Relaxed crystal structures

Sc2Hf2O7 (Amm2), relaxed in r2SCAN:
{"group": "Amm2", "cell": {"a": 3.359, "b": 7.476, "c": 10.114}, "sites": [["Hf", "4d", 0, 0.2612, 0.135], ["Sc", "2b", 0.5, 0, 0.8679], ["Sc", "2b", 0.5, 0, 0.3558], ["O", "4e", 0.5, 0.1912, 0.0187], ["O", "4e", 0.5, 0.2514, 0.2672], ["O", "2a", 0, 0, 0.2117], ["O", "2a", 0, 0, 0.7533], ["O", "2a", 0, 0, 0.4962]]}

ScAcO3 (Imma), relaxed in r2SCAN:
{"group": "Imma", "cell": {"a": 5.786, "b": 8.2, "c": 5.847}, "sites": [["Ac", "4e", 0, 0.25, 0.9903], ["Sc", "4b", 0, 0, 0.5], ["O", "4e", 0, 0.25, 0.415], ["O", "8g", 0.25, 0.9522, 0.25]]}

ScAc3O6 (R3), relaxed in r2SCAN:
{"group": "R3", "cell": {"a": 6.202, "c": 15.232}, "sites": [["Sc", "3a", 0, 0, 0], ["Ac", "3a", 0, 0, 0.5103], ["Ac", "3a", 0, 0, 0.2762], ["Ac", "3a", 0, 0, 0.7754], ["O", "9b", 0.0607, 0.3327, 0.0655], ["O", "9b", 0.9799, 0.7255, 0.9065]]}
